Relaxed structures: P4/nmm CuMnAs(100) on P63/mmc Co(0001)

2 cells of CuMnAs(100) on 9 of Co(0001), with [011] along [11-20]; the film is strained by +2.2% and −2.1% in the plane and −0.1% along its normal. The learned potential PET-MAD placed the film on the substrate, for up to three pairs of terminations. DFT then relaxed up to 6 Å on each side of the interface, with the rest of the substrate held and the rest of the film rigid, and the same atoms of each slab alone.

The interface (14 As, 54 Co, 14 Cu and 14 Mn atoms), relaxed in r2SCAN+rVV10:
96
Lattice="7.3988 0 0 -3.6994 6.4075 0 0 0 38.4" pbc="T T F"
Co 0 1.424 7.535
Co 2.466 1.424 7.535
Co 4.933 1.424 7.535
Co -1.233 3.56 7.535
Co 1.233 3.56 7.535
Co 3.699 3.56 7.535
Co -2.466 5.696 7.535
Co 0 5.696 7.535
Co 2.466 5.696 7.535
Co 1.233 0.712 9.536
Co 3.699 0.712 9.536
Co 6.166 0.712 9.536
Co 0 2.848 9.536
Co 2.466 2.848 9.536
Co 4.933 2.848 9.536
Co -1.233 4.984 9.536
Co 1.233 4.984 9.536
Co 3.699 4.984 9.536
Co 0 1.424 11.537
Co 2.466 1.424 11.537
Co 4.933 1.424 11.537
Co -1.233 3.56 11.537
Co 1.233 3.56 11.537
Co 3.699 3.56 11.537
Co -2.466 5.696 11.537
Co 0 5.696 11.537
Co 2.466 5.696 11.537
Co 1.233 0.709 13.499
Co 3.704 0.714 13.502
Co 6.167 0.709 13.502
Co 0.002 2.844 13.501
Co 2.473 2.847 13.502
Co 4.938 2.848 13.491
Co -1.233 4.984 13.501
Co 1.23 4.979 13.487
Co 3.701 4.982 13.502
Co 2.438 5.683 15.542
Co -0.004 1.414 15.572
Co 2.456 1.419 15.57
Co 4.931 1.442 15.565
Co -1.225 3.568 15.567
Co 1.237 3.551 15.551
Co 3.711 3.553 15.564
Co -2.481 5.7 15.574
Co -0.007 5.709 15.553
Co 1.206 0.696 17.548
Co 6.149 0.673 17.481
Co 3.711 0.752 17.496
Co 0.002 2.822 17.488
Co 2.506 2.837 17.494
Co -1.255 4.999 17.489
Co 1.186 4.957 17.496
Co 3.654 4.987 17.482
Co 4.996 2.884 17.558
Cu 3.824 2.222 19.637
As 1.403 3.046 19.584
Cu 2.171 5.539 19.611
As -0.378 6.123 19.591
Mn -0.796 1.773 19.721
Mn -2.572 4.85 19.723
Mn 1.938 1.137 21.415
Mn 0.075 4.33 21.417
Cu 4.738 0.604 21.483
As 5.273 3.059 21.527
Cu 2.879 3.823 21.483
As 3.468 6.289 21.501
As 1.42 2.978 23.321
Cu 1.975 5.429 23.341
As -0.425 6.173 23.322
Mn -0.752 1.721 23.361
Cu 3.808 2.215 23.355
Mn -2.599 4.919 23.362
Cu 4.747 0.622 25.214
Mn 1.937 1.136 25.214
As 5.287 3.07 25.214
Cu 2.897 3.826 25.214
Mn 0.087 4.339 25.214
As 3.437 6.274 25.214
Mn -0.767 1.711 27.101
Cu 3.822 2.224 27.101
As 1.432 2.98 27.101
Mn -2.617 4.914 27.101
Cu 1.972 5.428 27.101
As -0.418 6.184 27.101
Cu 4.747 0.622 28.988
Mn 1.937 1.136 28.988
As 5.287 3.07 28.988
Cu 2.897 3.826 28.988
Mn 0.087 4.339 28.988
As 3.437 6.274 28.988
Mn -0.767 1.711 30.875
Cu 3.822 2.224 30.875
As 1.432 2.98 30.875
Mn -2.617 4.914 30.875
Cu 1.972 5.428 30.875
As -0.418 6.184 30.875

The strained slab of P4/nmm CuMnAs(100) alone (14 As, 14 Cu and 14 Mn atoms), relaxed in r2SCAN+rVV10:
42
Lattice="7.3988 0 0 -3.6994 6.4075 0 0 0 25.6" pbc="T T F"
As 1.536 3.037 7.065
As -0.314 6.24 7.065
Mn -0.701 1.747 7.348
Cu 3.818 2.219 7.329
Mn -2.55 4.95 7.348
Cu 1.969 5.423 7.329
Mn 1.946 1.139 8.932
Mn 0.096 4.343 8.932
Cu 4.696 0.591 9.106
As 5.297 3.074 9.065
Cu 2.847 3.794 9.106
As 3.448 6.278 9.065
Mn -0.754 1.716 10.93
Cu 3.82 2.22 10.936
As 1.416 2.968 10.928
Mn -2.603 4.92 10.93
Cu 1.97 5.424 10.936
As -0.433 6.172 10.928
Cu 4.753 0.623 12.8
Mn 1.943 1.137 12.8
As 5.293 3.071 12.8
Cu 2.903 3.827 12.8
Mn 0.093 4.34 12.8
As 3.443 6.275 12.8
Mn -0.761 1.711 14.687
Cu 3.828 2.225 14.687
As 1.438 2.981 14.687
Mn -2.611 4.915 14.687
Cu 1.978 5.429 14.687
As -0.412 6.185 14.687
Cu 4.753 0.623 16.573
Mn 1.943 1.137 16.573
As 5.293 3.071 16.573
Cu 2.903 3.827 16.573
Mn 0.093 4.34 16.573
As 3.443 6.275 16.573
Mn -0.761 1.711 18.46
Cu 3.828 2.225 18.46
As 1.438 2.981 18.46
Mn -2.611 4.915 18.46
Cu 1.978 5.429 18.46
As -0.412 6.185 18.46
